Relaxed structures from a DFT study of the reaction H2* → 2 H* on Rh(111) precovered with 7.9 O per nm²

They can include metastable forms and reference structures, such as a clean host or a free molecule. Learned potentials proposed many of the starting structures, and made any amorphous part.

A slab (O8Rh64), relaxed in rev-vdW-DF2 with the first 32 atoms held:
72
Lattice="10.7803 0 0 -5.3901 9.336 0 0 0 22.5" pbc="T T F"
Rh 0 1.556 6
Rh 2.695 1.556 6
Rh 5.39 1.556 6
Rh 8.085 1.556 6
Rh -1.347 3.89 6
Rh 1.347 3.89 6
Rh 4.043 3.89 6
Rh 6.738 3.89 6
Rh -2.695 6.224 6
Rh 0 6.224 6
Rh 2.695 6.224 6
Rh 5.39 6.224 6
Rh -4.043 8.558 6
Rh -1.348 8.558 6
Rh 1.348 8.558 6
Rh 4.043 8.558 6
Rh 1.347 0.778 8.2
Rh 4.043 0.778 8.2
Rh 6.738 0.778 8.2
Rh 9.433 0.778 8.2
Rh 0 3.112 8.2
Rh 2.695 3.112 8.2
Rh 5.39 3.112 8.2
Rh 8.085 3.112 8.2
Rh -1.347 5.446 8.2
Rh 1.347 5.446 8.2
Rh 4.043 5.446 8.2
Rh 6.738 5.446 8.2
Rh -2.695 7.78 8.2
Rh 0 7.78 8.2
Rh 2.695 7.78 8.2
Rh 5.39 7.78 8.2
Rh -1.34 2.346 10.34
Rh 4.041 2.329 10.338
Rh 2.696 4.67 10.342
Rh 1.352 6.999 10.336
Rh 6.735 6.999 10.341
Rh 8.087 0.001 10.383
Rh 1.333 2.335 10.386
Rh 6.745 2.338 10.384
Rh -2.693 4.683 10.372
Rh 0.001 4.67 10.415
Rh 5.387 4.665 10.395
Rh -1.35 6.985 10.391
Rh 4.04 6.999 10.402
Rh -5.381 9.334 10.364
Rh -2.698 9.327 10.393
Rh -0.008 9.331 10.358
Rh 5.381 1.545 12.523
Rh -0.01 1.549 12.593
Rh 8.042 1.53 12.641
Rh 2.68 1.55 12.56
Rh 4.033 3.831 12.59
Rh 6.675 3.843 12.639
Rh -1.354 3.913 12.614
Rh 2.681 6.21 12.594
Rh 3.941 8.538 12.634
Rh -1.357 8.627 12.637
Rh 1.331 8.588 12.556
Rh 1.297 3.833 12.687
Rh 5.296 6.15 12.655
Rh -2.702 6.226 12.707
Rh -0.021 6.201 12.684
Rh -4.045 8.589 12.659
O 9.45 0.795 13.844
O 8.107 3.124 13.833
O 5.311 7.761 13.811
O 0.057 7.864 13.841
O 2.748 3.027 13.866
O 6.659 5.384 13.864
O 1.404 5.451 13.866
O -2.682 7.853 13.876
